Relaxed structures: amorphous As28Sb5Te37Se30

A learned potential made each cell by melting and quenching, and DFT then relaxed it at 0 K.

A cell of the glass, with its volume free (As27Sb5Se29Te36), relaxed in r2SCAN+rVV10:
97
Lattice="14.5462 0 0 0 14.5462 0 0 0 14.5462" pbc="T T T"
Se 6.435 3.521 0.02
As 3.994 0.13 0.257
Te 12.417 4.367 0.335
Se 8.494 6.618 0.309
Te 4.208 10.776 0.575
Te 8.573 1.163 0.814
Te 8.631 12.988 0.904
Te 1.417 2.299 1.021
Te 11.485 12.682 0.96
Te 6.13 6.788 1.478
Te 0.983 5.008 1.624
Te 12.75 0.464 1.653
As 1.004 11.215 1.694
As 10.112 7.225 1.93
Te 1.789 8.706 1.979
Se 10.289 9.674 1.969
As 5.405 0.336 2.294
Te 4.273 2.716 2.78
Se 12.11 4.264 2.888
Te 3.305 5.811 2.973
As 9.29 1.515 3.32
Sb 12.548 8.958 3.278
Te 9.536 4.123 3.351
Se 13.842 11.229 3.402
As 6.98 10.089 3.5
Se 4.072 13.361 3.677
As 11.781 0.986 4.079
Se 8.137 8.073 4.315
Te 6.355 3.773 4.378
Se 4.912 9.786 4.627
As 2.804 0.532 4.746
As 2.049 8.224 4.702
Te 11.193 13.069 4.687
Se 14.524 6.952 4.916
Te 7.276 1.28 5.072
Se 7.756 11.717 5.163
Te 14.291 1.538 5.36
Se 0.868 13.742 5.478
Se 11.691 9.602 5.632
As 6.431 7.512 5.933
Te 1.185 10.589 5.876
Te 3.851 4.927 6.342
As 6.026 11.071 6.738
As 9.624 13.825 6.682
Se 4.086 0.679 6.801
Se 7.819 5.683 6.791
As 12.672 3.999 6.868
Se 10.578 1.512 7.011
Sb 13.451 8.102 7.023
Te 10.899 6.893 7.091
Te 3.053 7.284 7.483
As 12.903 1.559 7.645
Te 13.12 12.72 7.552
Se 7 9.065 7.718
As 2.57 2.233 7.983
Se 14.506 5.029 8.075
Te 5.96 4.284 8.179
Te 2.708 10.739 8.271
As 10.913 4.654 8.501
Te 10.528 12.358 8.637
Se 7.393 12.088 8.856
Se 1.046 0.977 9.522
Te 6.209 14.264 9.551
Se 4.011 2.846 9.753
As 1.299 9.06 9.752
As 14.522 12.603 9.784
As 8.564 0.817 9.879
Sb 5.06 6.85 10.02
Sb 12.972 4.719 10.219
As 11.216 8.406 10.185
Se 13.835 10.302 10.24
Se 9.203 7.167 10.732
Te 7.698 3.16 10.806
Se 12.339 0.9 10.887
Te 4.776 9.709 11.03
Te 2.747 5.555 11.108
Se 13.078 7.118 11.18
Sb 8.376 9.595 11.417
As 12.679 13.097 11.385
As 2.404 0.872 11.536
As 2.285 9.769 11.929
Se 10.85 10.007 12.042
Se 8.929 14.38 12.067
Te 10.008 3.624 12.325
Se 6.483 6.21 12.253
Se 1.977 13.137 12.282
As 10.822 1.11 12.78
Te 0.617 2.329 12.899
Te 5.344 1.752 13.105
Te 2.181 7.431 13.114
As 14.33 13.287 13.316
As 5.415 8.896 13.684
Te 5.579 12.826 13.807
Se 7.615 9.844 13.891
As 5.025 5.39 14.001
Te 14.213 10.748 14.016
Te 11.782 7.039 14.429

A cell of the glass, with its volume free (As29Sb5Se31Te38), relaxed in r2SCAN+rVV10:
103
Lattice="14.9066 0 0 0 14.9066 0 0 0 14.9066" pbc="T T T"
Se 13.389 12.771 0.143
As 1.521 7.707 0.173
Te 6.097 12.751 0.26
As 5.242 4.634 0.532
Te 5.538 10.097 0.528
Sb 1.053 13.265 0.553
Se 0.897 1.939 1.248
Se 14.24 7.668 1.248
As 14.009 10.069 1.48
As 2.602 3.569 1.877
Te 4.334 14.114 1.91
Te 1.56 10.88 1.955
As 9.092 13.756 2.014
Te 6.335 2.838 2.118
Te 10.563 6.737 2.081
Te 11.386 4.137 2.197
Te 7.442 9.375 2.579
Se 9.623 11.536 2.644
Se 11.024 0.193 2.675
Te 5.569 7.193 2.77
As 14.118 1.948 2.952
Se 1.238 5.017 3.203
Te 12.768 10.312 3.743
Te 4.096 2.369 3.785
Se 14.724 14.696 3.827
Sb 7.619 5.599 3.929
As 5.803 13.065 3.873
Se 7.73 14.542 3.925
Se 1.379 8.33 4.224
As 0.529 3.293 4.683
Sb 12.332 14.03 4.753
Te 11.022 6.484 5.012
Se 3.203 11.174 5.179
Te 8.657 7.945 5.329
As 14.151 8.621 5.359
Se 13.617 4.527 5.683
Sb 9.547 12.528 5.821
Se 4.773 14.155 5.765
Te 5.187 7.901 5.936
Se 11.777 1.383 5.996
Te 6.003 4.736 6.101
As 2.71 9.026 6.15
Se 7.379 11.077 6.13
Te 7.451 2.339 6.169
As 1.412 13.955 6.578
Se 11.094 10.493 6.689
Te 2.622 5.219 6.801
As 4.447 12.084 7.04
Te 0.042 10.419 7.149
Te 2.089 1.57 7.213
Te 0.015 6.12 7.326
As 13.423 1.385 7.806
As 9.286 3.409 7.775
Te 11.839 7.07 7.789
Te 13.959 13.712 7.759
Se 9.294 13.954 8.028
Se 8.116 5.427 8.365
Se 2.581 12.879 8.4
Te 4.922 8.472 8.706
Te 7.669 10.573 8.652
As 7.134 13.161 8.757
As 3.748 0.775 9.089
As 11.697 4.854 9.195
Te 2.761 6.655 9.248
Te 11.451 10.73 9.215
As 6.688 1.389 9.28
Se 4.879 2.978 9.334
As 13.829 9.5 9.347
Se 11.94 1.179 9.719
Se 8.816 2.274 9.883
As 9.536 5.355 10.37
Se 9.837 7.742 10.536
Te 0.198 3.518 10.688
Se 0.226 11.061 10.71
Se 2.235 0.706 10.934
Se 4.79 12.416 11.03
Te 13.325 5.619 11.158
As 7.078 13.244 11.271
As 13.193 1.987 11.645
Se 6.594 0.643 11.659
Te 2.941 8.887 11.71
As 7.868 7.941 11.888
Te 10.793 13.036 11.873
Se 7.768 10.322 12.019
Se 14.301 0.024 12.477
Te 12.218 9.115 12.49
Sb 3.768 14.195 12.622
As 2.843 5.127 12.673
As 0.67 8.052 12.759
As 14.55 10.303 12.938
Te 10.761 4.242 13
Se 2.07 12.324 13.239
Te 4.487 7.178 13.284
As 9.223 11.688 13.518
Se 10.723 0.009 13.591
Te 4.166 3.052 13.563
As 7.053 4.962 13.716
Te 8.666 2.956 14.252
Te 8.384 7.133 14.409
As 12.978 0.164 14.52
Se 1.346 5.302 14.605
Te 10.819 10.01 14.725
Te 12.867 3.988 14.847

A cell of the glass, with its volume free (As27Sb5Se29Te36), relaxed in r2SCAN+rVV10:
97
Lattice="14.5038 0 0 0 14.5038 0 0 0 14.5038" pbc="T T T"
Te 2.63 5.294 0.297
Te 5.164 4.093 0.428
Se 0.555 10.923 0.372
Sb 14.278 13.418 0.387
Te 6.091 13.531 0.471
Se 8.645 2.593 0.59
Te 12.191 4.501 0.619
As 7.865 7.698 0.619
Se 11.481 7.67 0.783
Te 2.187 0.383 0.948
Te 12.248 1.767 0.875
As 9.53 4.757 1.058
Se 11.674 11.077 1.217
Te 3.964 8.343 1.524
Te 7.333 11.274 1.472
Te 3.689 12.746 1.826
Te 5.079 2.097 2.354
As 7.236 6.248 2.605
As 11.944 9.126 2.677
Se 8.7 0.248 2.886
Se 14.054 13.085 3.155
Te 1.386 8.949 3.357
As 8.904 12.436 3.352
As 14.128 0.925 3.644
As 2.451 3.128 3.564
Te 5.757 8.15 3.654
Te 9.498 9.384 3.818
Se 9.152 6.84 3.986
Te 12.853 6.065 4.125
Se 9.428 3.338 4.353
As 6.044 3.398 4.49
As 5.925 13.969 4.501
Se 1.743 1.229 4.888
Te 0.263 4.186 5.032
As 2.552 12.09 4.975
Se 7.382 12.19 5.237
Se 3.839 4.081 5.269
Te 13.468 10.374 5.263
As 9.007 1.189 5.443
Te 12.407 0.477 5.58
Te 2.473 7.782 5.606
As 6.537 1.422 5.952
Se 4.187 13.481 6.117
Te 12.516 7.881 6.182
Te 3.687 10.218 6.45
Sb 9.427 4.9 6.468
As 12.303 2.887 6.583
Se 0.982 13.064 6.595
Te 11.444 11.429 6.971
Se 6.927 5.009 7.094
Sb 0.606 6.463 7.627
Se 8.512 8.674 7.783
Te 9.98 2.452 7.913
As 0.631 11.196 8
Te 8.787 13.048 8.089
Se 2.974 5.41 8.388
Te 14.166 2.978 8.49
As 6.615 10.008 8.477
As 6.712 1.315 9.051
Se 5.23 8.114 9.077
Te 13.055 12.523 9.052
Te 5.758 13.312 9.15
Se 4.498 2.312 9.192
Sb 7.392 6.667 9.215
Se 11.094 7.012 9.594
As 3.117 14.061 9.604
Se 2.419 11.603 9.748
Te 0.281 8.348 9.765
Sb 10.471 9.488 10.125
Te 10.21 14.344 10.089
As 2.972 5.762 10.756
As 7.479 10.762 10.75
Te 12.977 2.204 10.865
Se 2.03 3.505 11.042
Te 10.97 4.032 11.115
Se 5.295 5.234 11.264
As 14.337 6.33 11.396
Te 7.356 1.907 11.546
As 4.808 2.811 11.561
Se 8.386 8.704 11.571
As 0.775 11.452 11.623
As 11.829 6.496 11.832
Se 5.473 10.9 12.045
As 6.064 13.281 12.009
Se 0.283 13.723 11.964
Se 12.217 9.452 12.209
Te 10.791 12.593 12.167
Te 3.572 14.256 12.177
Se 2.652 8.655 13.016
Te 1.025 3.442 13.431
As 2.473 11.072 13.413
As 10.293 1.57 13.633
Se 8.685 5.913 13.645
Te 0.394 7.628 13.65
As 10.633 9.608 14.035
Se 5.762 7.769 14.066
Te 9.453 13.669 14.362

A cell of the glass, with its volume free (As29Sb5Se31Te38), relaxed in r2SCAN+rVV10:
103
Lattice="14.8821 0 0 0 14.8821 0 0 0 14.8821" pbc="T T T"
As 13.749 6.014 0.04
Te 4.303 13.782 0.102
Te 12.817 0.069 0.262
As 12.16 2.677 0.253
Se 6.645 3.552 0.621
Te 10.054 5.165 0.893
As 13.004 9.715 0.982
Te 3.607 1.543 1.303
Se 7.364 7.901 1.396
As 0.29 14.541 1.415
Te 14.164 3.86 1.547
Sb 5.069 5.51 1.51
Se 2.795 4.212 1.574
As 9.79 7.74 1.583
Sb 3.375 11.415 1.641
As 6.436 13.564 1.673
Se 13.005 7.424 1.875
Te 9.644 1.799 2.064
Se 0.135 10.362 2.284
Te 10.749 14.171 2.586
Se 5.771 11.474 2.668
Te 11.427 10.813 2.825
Te 3.809 8.533 2.932
As 14.51 12.741 3.046
Te 14.436 0.946 3.588
Te 1.535 7.116 3.647
As 7.548 0.888 3.92
Se 6.098 4.967 3.898
Te 2.142 12.728 3.908
Se 10.304 5.252 4.049
Te 8.553 13.375 4.312
As 2.179 1.158 4.376
Te 5.09 14.874 4.648
Te 13.502 9.934 4.743
Sb 10.63 2.763 4.818
Se 2.4 3.555 4.912
Te 13.982 4.868 5.094
As 5.659 8.122 5.118
Te 9.397 9.035 5.15
As 4.426 5.963 5.317
Se 8.273 2.213 5.806
As 11.669 5.893 5.929
Te 1.064 8.494 6.023
Se 12.287 13.108 6.643
Te 7.928 7.156 6.66
Te 4.04 9.731 6.658
Se 2.003 0.701 6.787
Se 13.564 1.463 6.889
Te 11.489 9.411 6.911
Te 6.5 11.461 6.967
As 5.096 2.925 7.177
Te 5.098 13.838 7.187
As 2.565 3 7.281
Se 10.879 4.084 7.28
As 11.473 0.378 7.433
Se 5.257 5.32 7.51
Te 14.67 5.196 7.727
As 10.889 11.791 8.095
Te 2.269 12.548 8.32
Te 8.158 14.489 8.536
Se 0.851 10.422 8.629
As 13.342 3.078 8.706
Se 4.097 8.464 8.905
Te 8.459 8.736 9.182
Se 5.488 2.362 9.48
Se 12.717 11.496 9.623
As 14.579 14.779 9.72
Te 9.1 1.702 9.992
Se 0.459 2.155 9.98
As 4.278 11.703 9.954
Te 11.846 0.259 10.062
Te 11.494 5.622 10.158
As 2.094 9.055 10.25
Te 8.801 6.328 10.471
As 3.921 3.701 10.739
As 7.279 13.116 10.697
Se 4.925 13.825 10.846
Se 5.376 5.609 11.146
Se 0.43 5.787 11.094
Te 9.236 10.585 11.402
As 11.808 10.312 11.554
Te 13.648 7.744 11.696
Se 2.888 10.828 11.676
As 3.659 7.088 12.028
As 14.61 14.79 12.195
Te 8.318 14.802 12.439
Se 2.102 14.728 12.478
Se 9.093 3.691 12.625
Se 4.543 2.595 12.774
Se 12.758 3.257 12.814
As 11.153 5.061 12.796
As 1.957 5.412 12.903
Te 14.543 12.295 13.042
Se 12.015 12.013 13.261
Te 0.579 8.951 13.523
Te 6.064 10.83 13.643
Sb 7.55 8.396 13.693
Sb 2.209 2.144 13.787
Se 4.599 7.966 13.99
As 7.935 5.123 14.235
Se 10.159 8.852 14.39
Te 8.055 12.597 14.518
As 1.247 6.779 14.852

A cell of the glass, with its volume free (As27Sb5Se29Te36), relaxed in r2SCAN+rVV10:
97
Lattice="14.5525 0 0 0 14.5525 0 0 0 14.5525" pbc="T T T"
Te 6.078 12.327 0.157
Se 0.19 6.098 0.421
Te 3.374 13.062 0.446
Se 0.359 14.297 0.438
Te 0.269 9.914 0.528
Se 11.323 1.087 0.623
As 14.483 3.699 0.781
Te 8.936 10.806 0.999
Te 11.142 7.403 1.271
Te 8.962 3.901 1.695
As 12.889 14.057 1.719
Te 5.378 4.883 2.052
Te 2.782 11.183 2.384
As 13.054 10.04 2.527
Te 5.528 1.538 2.633
As 10.133 12.504 2.59
Te 11.283 5.033 2.671
Sb 6.139 13.101 2.849
Se 8.498 14.245 2.763
Te 2.812 1.453 3.168
Te 5.171 7.387 3.226
Te 2.379 7.76 3.182
Te 13.758 1.237 3.526
As 2.178 5.078 3.522
Te 7.332 10.322 3.451
Se 13.87 8.019 3.651
Se 13.748 11.915 3.879
Te 11.241 1.807 4.478
Se 10.623 9.365 4.48
As 9.394 11.409 4.716
As 3.251 11.942 4.876
Te 14.521 4.86 4.956
Se 7.925 3.22 5.164
Se 8.48 6.721 5.375
Te 2.743 14.467 5.446
Te 3.945 5.073 5.498
Te 0.837 11.148 5.797
Sb 5.877 1.65 5.933
As 13.78 8.638 5.987
Se 7.163 13.904 6.149
As 1.466 7.509 6.501
Te 6.537 10.049 6.516
Te 10.76 0.241 6.684
Se 2.829 3.195 6.816
As 7.924 4.946 6.787
Se 12.108 6.965 6.842
Sb 10.046 8.524 6.893
As 0.644 4.044 7.396
Se 11.897 3.89 7.578
Sb 5.632 12.451 7.689
Se 2.222 9.435 7.755
Se 11.747 10.818 7.835
As 5.781 4.454 8.235
As 12.151 1.67 8.474
Se 6.407 2.213 8.531
Se 1.046 6.133 8.469
Te 4.694 8.355 8.577
Te 9.796 4.815 8.783
Se 2.307 0.8 8.936
As 13.14 9.351 9.012
As 2.073 12.991 9.07
As 9.142 11.348 9.156
Te 7.488 7.691 9.366
As 14.168 12.948 9.485
Se 10.446 13.372 9.564
Se 6.997 12.348 9.967
As 8.694 0.196 10.483
Te 7.014 5.221 10.453
Te 11.221 8.096 10.455
Te 10.612 2.167 10.58
Se 14.239 10.825 10.639
Se 3.651 7.377 10.751
Se 3.776 3.472 10.927
Te 14.321 4.538 11.222
As 2.327 1.55 11.277
Se 4.314 10.919 11.306
Te 9.938 10.282 11.46
As 2.595 12.606 11.52
Se 14.132 14.372 11.459
Se 4.034 14.475 11.98
As 2.922 9.178 12.207
Sb 2.31 5.033 12.467
Se 9.258 5.74 12.798
Se 8.809 14.109 12.851
As 11.208 14.457 13.046
Te 6.822 8.698 13.143
Te 13.062 8.907 13.099
Te 13.112 2.965 13.192
As 14.299 12.657 13.248
Te 6.811 2.822 13.516
As 9.377 3.472 13.686
As 12.609 6.439 13.875
Se 11.963 12.3 13.884
As 5.683 5.196 13.951
Te 2.313 3 14.427
Te 4.329 8.515 14.353
As 7.714 6.561 14.493

A cell of the glass, with its volume free (As29Sb5Se31Te38), relaxed in r2SCAN+rVV10:
103
Lattice="14.9259 0 0 0 14.9259 0 0 0 14.9259" pbc="T T T"
Se 7.18 13.252 0.105
Se 2.686 2.217 0.154
As 14.277 0.918 0.336
Te 14.841 10.332 0.286
Se 4.42 10.956 0.328
Te 9.61 3.527 0.437
Sb 3.262 14.601 0.429
Te 6.152 7.306 0.547
Se 13.414 6.957 0.773
Se 14.198 3.261 1.008
As 12.576 9.215 1.007
Se 12.115 0.455 1.322
As 6.389 11.539 1.657
As 7.428 3.993 2.009
As 9.388 6.866 2.105
Se 10.472 12.131 2.059
Te 0.923 14.502 2.091
As 12.626 13.192 2.244
Te 11.723 5.727 2.397
Sb 3.565 8.3 2.743
Se 7.049 1.727 2.756
Se 5.343 13.115 3.184
Se 4.804 4.862 3.257
Se 5.915 8.911 3.389
Se 9.548 8.908 3.404
Se 2.531 10.606 3.455
As 9.203 13.549 3.559
Se 3.502 1.435 3.656
Te 8.862 5.042 4.003
Te 13.762 9.122 4.088
As 10.268 1.829 4.477
Te 12.63 3.004 4.45
As 5.569 2.409 4.551
As 4.449 11.441 4.679
Se 11.037 14.425 4.846
As 0.46 1.177 5.006
Te 11.287 8.338 5.183
Se 8.197 12.087 5.223
As 5.311 5.932 5.304
Te 2.894 7.031 5.317
Te 13.791 11.612 5.375
As 2.777 0.634 5.762
Te 2.445 12.915 5.808
Te 6.492 0.357 6.095
Te 0.725 3.479 6.274
Se 9.862 2.444 6.739
As 7.267 9.006 6.694
As 9.963 11.364 6.672
Te 13.878 14.829 6.752
As 3.338 9.192 6.944
Se 4.56 4.266 7.038
Se 12.28 5.756 7.133
Te 8.864 6.93 7.077
Sb 12.453 3.075 7.238
Te 13.035 10.375 7.736
As 4.835 0.337 8.134
As 6.687 3.636 8.064
Te 5.365 8.228 8.312
Se 8.392 10.497 8.274
Te 1.482 8.046 8.387
Te 10.91 13.411 8.393
As 1.863 2.476 8.462
Se 5.604 12.994 8.761
Te 3.202 11.922 8.891
As 8.762 14.883 8.996
As 13.159 6.486 9.236
Te 0.235 0.557 9.282
Se 5.908 1.953 9.64
Se 1.006 4.416 9.625
Te 0.254 10.343 9.552
As 9.308 7.444 9.654
Se 6.823 5.164 9.946
Se 11.563 8.211 9.884
Se 9.88 1.629 10.232
Te 9.436 4.9 10.336
Te 3.245 5.297 10.508
As 11.433 11.823 10.581
Se 12.394 4.701 10.65
Te 7.889 13.388 11.023
Te 13.765 12.741 11.136
As 11.778 0.56 11.353
As 3.128 14.676 11.364
Se 1.734 1.631 11.459
Te 3.033 10.698 11.603
As 1.947 6.936 12.066
Te 4.241 8.246 12.206
Se 7.14 9.988 12.524
Te 10.261 13.296 12.452
Se 4.976 0.555 12.803
Se 12.034 2.1 12.997
Te 12.918 6.001 12.953
As 3.99 2.748 13.104
Te 6.446 5.779 13.131
Sb 5.652 12.064 13.244
Te 1.756 13.361 13.242
Sb 14.824 3.952 13.497
Te 7.968 2.093 13.601
Te 9.667 7.526 13.608
Te 11.354 9.697 13.57
As 5.988 3.534 14.418
Te 2.03 5.687 14.377
As 7.89 9.179 14.648
Te 13.273 12.513 14.656
